Relaxed surfaces of GeTeLi4Pd2 (P-4m2)

Miller indices refer to the conventional cell with roughly a = 4.4 Å, c = 6.2 Å. A slab's termination, or an adsorbate's site, needn't be the most stable one. Unless it was free, the lattice is the bulk crystal's, which may come from another functional.

A (001) slab (2 Ge, 8 Li, 4 Pd and 2 Te atoms), relaxed in r2SCAN+rVV10 with the first 7 atoms held:
16
Lattice="4.1677 0 0 0 4.1677 0 0 0 26.2227" pbc="T T F"
Li 2.084 0 10.249
Li 0 0 12.157
Te 2.084 2.084 12.157
Pd 2.084 0 14.137
Li 0 2.084 14.065
Ge 0 0 15.62
Li 2.084 2.084 15.62
Li 0 2.084 6.786
Pd 2.084 0 7.343
Ge 0 0 8.618
Li 2.084 2.084 8.704
Pd 0 2.084 10.17
Pd 0 2.084 17.076
Li 2.084 0 17.235
Te 2.084 2.084 18.967
Li 0 0 19.208

A (001) slab (4 Ge, 16 Li, 8 Pd and 4 Te atoms), relaxed in r2SCAN+rVV10:
32
Lattice="5.894 0 0 0 5.894 0 0 0 28.1308" pbc="T T F"
Li 0 0 7.142
Te 2.947 0 7.13
Li 1.574 1.715 8.771
Li 4.32 4.179 8.771
Pd 4.304 1.329 9.157
Pd 1.59 4.565 9.157
Ge 0 0 10.51
Li 0 2.947 10.514
Ge 2.947 2.947 10.628
Li 2.947 0 10.679
Pd 1.423 1.471 12.086
Pd 4.471 4.423 12.086
Li 4.463 1.46 12.153
Li 1.431 4.434 12.153
Te 0 2.947 14.034
Li 2.947 2.947 14.002
Li 0 0 14.129
Te 2.947 0 14.096
Li 1.516 1.487 15.978
Pd 4.37 1.476 16.045
Pd 1.524 4.418 16.045
Li 4.378 4.407 15.978
Ge 0 0 17.503
Li 0 2.947 17.452
Li 2.947 0 17.617
Ge 2.947 2.947 17.621
Pd 1.357 1.618 18.973
Pd 4.537 4.276 18.973
Li 4.521 1.232 19.36
Li 1.373 4.662 19.36
Te 0 2.947 21
Li 2.947 2.947 20.988

A (001) slab (8 Ge, 32 Li, 16 Pd and 8 Te atoms), relaxed in r2SCAN+rVV10:
64
Lattice="5.894 0 0 0 11.7881 0 0 0 28.1308" pbc="T T F"
Li 0.003 0.284 6.957
Li 2.944 2.663 6.957
Te 0.033 3.076 7.174
Te 2.914 11.659 7.174
Li 1.474 7.368 8.632
Li 4.426 4.663 8.787
Li 4.415 10.072 8.787
Li 1.474 1.474 8.99
Pd 4.421 1.474 9.025
Pd 1.48 4.323 9.154
Pd 1.467 10.412 9.154
Pd 4.421 7.368 9.395
Li 3.028 0.003 10.5
Li 5.813 2.944 10.5
Ge 3.034 3.003 10.571
Ge 0.138 5.935 10.575
Li 2.87 5.877 10.647
Ge 2.809 8.8 10.575
Li 0.077 8.858 10.647
Ge 5.807 11.732 10.571
Pd 1.474 1.474 11.943
Li 4.421 1.474 12.147
Pd 4.514 4.475 12.067
Pd 4.327 10.26 12.067
Li 1.465 4.383 12.167
Pd 1.474 7.368 12.221
Li 4.421 7.368 12.175
Li 1.482 10.352 12.167
Li 2.964 2.954 13.989
Li 5.877 11.781 13.989
Te 0.034 2.954 14.06
Li 0.017 5.887 14.142
Te 2.981 5.887 14.071
Li 2.93 8.848 14.142
Te 5.86 8.848 14.071
Te 2.913 11.781 14.06
Pd 4.421 1.474 15.909
Li 1.474 1.474 15.956
Li 4.412 4.458 15.964
Li 1.474 7.368 15.984
Li 4.429 10.277 15.964
Pd 1.567 4.366 16.064
Pd 1.38 10.369 16.064
Pd 4.421 7.368 16.188
Li 5.817 2.964 17.484
Li 3.024 11.771 17.484
Ge 5.756 0.041 17.556
Ge 3.085 2.906 17.556
Ge 0.087 5.838 17.56
Li 2.866 5.897 17.631
Li 0.081 8.838 17.631
Ge 2.86 8.897 17.56
Pd 1.474 1.474 18.735
Pd 4.427 4.518 18.977
Pd 4.414 10.217 18.977
Pd 1.474 7.368 19.105
Li 4.421 7.368 19.141
Li 1.479 4.178 19.344
Li 1.468 10.557 19.344
Li 4.421 1.474 19.499
Te 2.98 5.765 20.957
Te 5.861 8.97 20.957
Li 5.891 6.178 21.174
Li 2.95 8.557 21.174
